Relaxed structures: Fm-3m ZrO2(111) on R-3 YI3(0001)

4 cells of ZrO2(111) on 1 of YI3(0001), with [1-10] along [1-210]; the film is strained by +4.5% and +4.5% in the plane and −4.3% along its normal. The learned potential PET-MAD placed the film on the substrate, for up to three pairs of terminations. DFT then relaxed up to 6 Å on each side of the interface, with the rest of the substrate held and the rest of the film rigid, and the same atoms of each slab alone.

The interface (18 I, 56 O, 6 Y and 28 Zr atoms), relaxed in r2SCAN+rVV10:
108
Lattice="7.5077 0 0 -3.7538 6.5019 0 0 0 51.84" pbc="T T F"
I -1.175 2.163 6.716
I 2.461 4.402 6.719
I -1.295 6.431 6.721
Y -0.007 4.33 8.472
Y 3.748 6.497 8.478
I 1.173 2.166 10.226
I -2.468 4.397 10.228
I 1.287 6.433 10.229
I 2.575 0.005 13.679
I 6.215 2.228 13.679
I 2.471 4.269 13.679
Y 3.754 2.167 15.442
Y 0 4.335 15.425
I 1.283 2.233 17.188
I -2.461 4.274 17.188
I 1.178 6.496 17.188
I 2.472 0.005 20.648
I 6.243 2.111 20.615
I 2.549 4.347 20.62
Y 3.76 2.163 22.336
Y 3.739 6.494 22.392
I 1.301 2.111 24.08
I 5.065 0.167 24.182
I 4.837 4.315 24.188
O 1.742 4.64 26.555
O -1.429 5.723 26.851
O 3.599 1.996 27.048
O -0.084 2.141 27.015
Zr 1.725 1.052 27.464
Zr -0.016 4.406 27.61
Zr 3.355 4.141 27.664
Zr 5.603 1.319 27.751
O 3.46 6.294 28.138
O 5.442 3.393 28.183
O 1.806 3.143 28.515
O 0.614 6.242 28.484
O 1.86 0.674 29.421
O 5.81 1.361 29.79
O -0.187 4.233 29.798
O 3.705 4.343 29.825
Zr 0.004 0.041 30.357
Zr 5.466 3.372 30.375
Zr -0.111 6.451 30.426
Zr 1.783 3.371 30.531
O 3.596 2.078 31.032
O 0.283 2.016 31.132
O 1.793 5.443 31.061
O -1.916 5.457 31.15
O 1.854 3.235 32.576
O 5.608 3.235 32.576
O -0.023 6.486 32.576
O 3.731 6.486 32.576
Zr -0.023 2.152 33.241
Zr 3.731 2.152 33.241
Zr -1.9 5.403 33.241
Zr 1.854 5.403 33.241
O 1.854 1.067 33.907
O 5.608 1.067 33.907
O -0.023 4.318 33.907
O 3.731 4.318 33.907
O -0.023 2.151 35.382
O 3.731 2.151 35.382
O -1.9 5.402 35.382
O 1.854 5.402 35.382
Zr 1.854 1.069 36.047
Zr 5.608 1.069 36.047
Zr -0.023 4.319 36.047
Zr 3.731 4.319 36.047
O 1.854 3.234 36.713
O 5.608 3.234 36.713
O -0.023 6.485 36.713
O 3.731 6.485 36.713
O 1.854 1.067 38.187
O 5.608 1.067 38.187
O -0.023 4.318 38.187
O 3.731 4.318 38.187
Zr 1.854 3.236 38.853
Zr 5.608 3.236 38.853
Zr -0.023 6.487 38.853
Zr 3.731 6.487 38.853
O -0.023 2.151 39.519
O 3.731 2.151 39.519
O -1.9 5.402 39.519
O 1.854 5.402 39.519
O 1.854 3.233 41.001
O 5.608 3.233 41.001
O -0.023 6.484 41.001
O 3.731 6.484 41.001
Zr -0.036 2.152 41.663
Zr 3.718 2.152 41.663
Zr -1.913 5.403 41.663
Zr 1.841 5.403 41.663
O 1.855 1.065 42.342
O 5.609 1.065 42.342
O -0.022 4.316 42.342
O 3.732 4.316 42.342
O -0.022 2.15 43.744
O 3.732 2.15 43.744
O -1.899 5.401 43.744
O 1.855 5.401 43.744
Zr 1.848 1.057 44.414
Zr 5.602 1.057 44.414
Zr -0.029 4.308 44.414
Zr 3.725 4.308 44.414
O 1.857 3.236 45.112
O 5.61 3.236 45.112
O -0.02 6.487 45.112
O 3.733 6.487 45.112

The slab of R-3 YI3(0001) alone (18 I and 6 Y atoms), relaxed in r2SCAN+rVV10:
24
Lattice="7.5077 0 0 -3.7538 6.5019 0 0 0 30.72" pbc="T T F"
I -1.175 2.163 6.641
I 2.461 4.402 6.644
I -1.295 6.431 6.646
Y -0.007 4.33 8.397
Y 3.748 6.497 8.403
I 1.173 2.166 10.151
I -2.468 4.397 10.153
I 1.287 6.433 10.154
I 2.575 0.005 13.604
I 6.215 2.228 13.604
I 2.471 4.269 13.604
Y 0 4.335 15.35
Y 3.754 2.167 15.367
I 1.283 2.233 17.113
I -2.461 4.274 17.113
I 1.178 6.496 17.113
I 2.46 0.064 20.569
I 6.22 2.099 20.569
I 2.577 4.337 20.571
Y 3.754 2.163 22.321
Y 3.753 6.501 22.332
I 5.044 0.066 24.079
I 1.295 2.102 24.076
I 4.928 4.331 24.075

The strained slab of Fm-3m ZrO2(111) alone (56 O and 28 Zr atoms), relaxed in r2SCAN+rVV10:
84
Lattice="7.5077 0 0 -3.7538 6.5019 0 0 0 32" pbc="T T F"
O 2.404 5.816 6.736
O 3.693 1.648 7.018
O 0.025 2.201 7.14
O -1.842 5.589 7.197
Zr 1.827 1.176 7.64
Zr 5.53 0.99 7.752
Zr 3.704 4.725 7.838
Zr -0.219 4.183 7.928
O 5.437 3.289 8.349
O 1.884 3.574 8.366
O 0.466 6.079 8.628
O 0.007 0.065 8.669
O 2.172 1.242 9.61
O 5.591 1.24 9.95
O -0.167 4.033 9.973
O 3.733 4.319 9.992
Zr 1.836 3.187 10.531
Zr 5.449 3.261 10.543
Zr 3.723 0.069 10.596
Zr 3.61 6.48 10.698
O 1.811 5.437 11.224
O -1.9 5.568 11.216
O 0.22 1.971 11.295
O 3.679 2.131 11.319
O 1.861 3.236 12.746
O 5.615 3.236 12.746
O -0.016 6.487 12.746
O 3.738 6.487 12.746
Zr -0.016 2.153 13.412
Zr 3.738 2.153 13.412
Zr -1.893 5.404 13.412
Zr 1.861 5.404 13.412
O 1.861 1.068 14.078
O 5.615 1.068 14.078
O -0.016 4.319 14.078
O 3.738 4.319 14.078
O -0.016 2.152 15.552
O 3.738 2.152 15.552
O -1.893 5.403 15.552
O 1.861 5.403 15.552
Zr 1.861 1.069 16.217
Zr 5.615 1.069 16.217
Zr -0.016 4.32 16.217
Zr 3.738 4.32 16.217
O 1.861 3.235 16.883
O 5.615 3.235 16.883
O -0.016 6.486 16.883
O 3.738 6.486 16.883
O 1.861 1.068 18.358
O 5.615 1.068 18.358
O -0.016 4.319 18.358
O 3.738 4.319 18.358
Zr 1.861 3.237 19.023
Zr 5.615 3.237 19.023
Zr -0.016 6.488 19.023
Zr 3.738 6.488 19.023
O -0.016 2.151 19.689
O 3.738 2.151 19.689
O -1.893 5.402 19.689
O 1.861 5.402 19.689
O 1.862 3.233 21.171
O 5.615 3.233 21.171
O -0.015 6.484 21.171
O 3.738 6.484 21.171
Zr -0.029 2.153 21.834
Zr 3.725 2.153 21.834
Zr -1.906 5.404 21.834
Zr 1.848 5.404 21.834
O 1.862 1.066 22.512
O 5.616 1.066 22.512
O -0.015 4.317 22.512
O 3.739 4.317 22.512
O -0.015 2.151 23.914
O 3.739 2.151 23.914
O -1.892 5.402 23.914
O 1.862 5.402 23.914
Zr 1.855 1.058 24.584
Zr 5.609 1.058 24.584
Zr -0.022 4.309 24.584
Zr 3.732 4.309 24.584
O 1.864 3.237 25.282
O 5.617 3.237 25.282
O -0.013 6.488 25.282
O 3.741 6.488 25.282
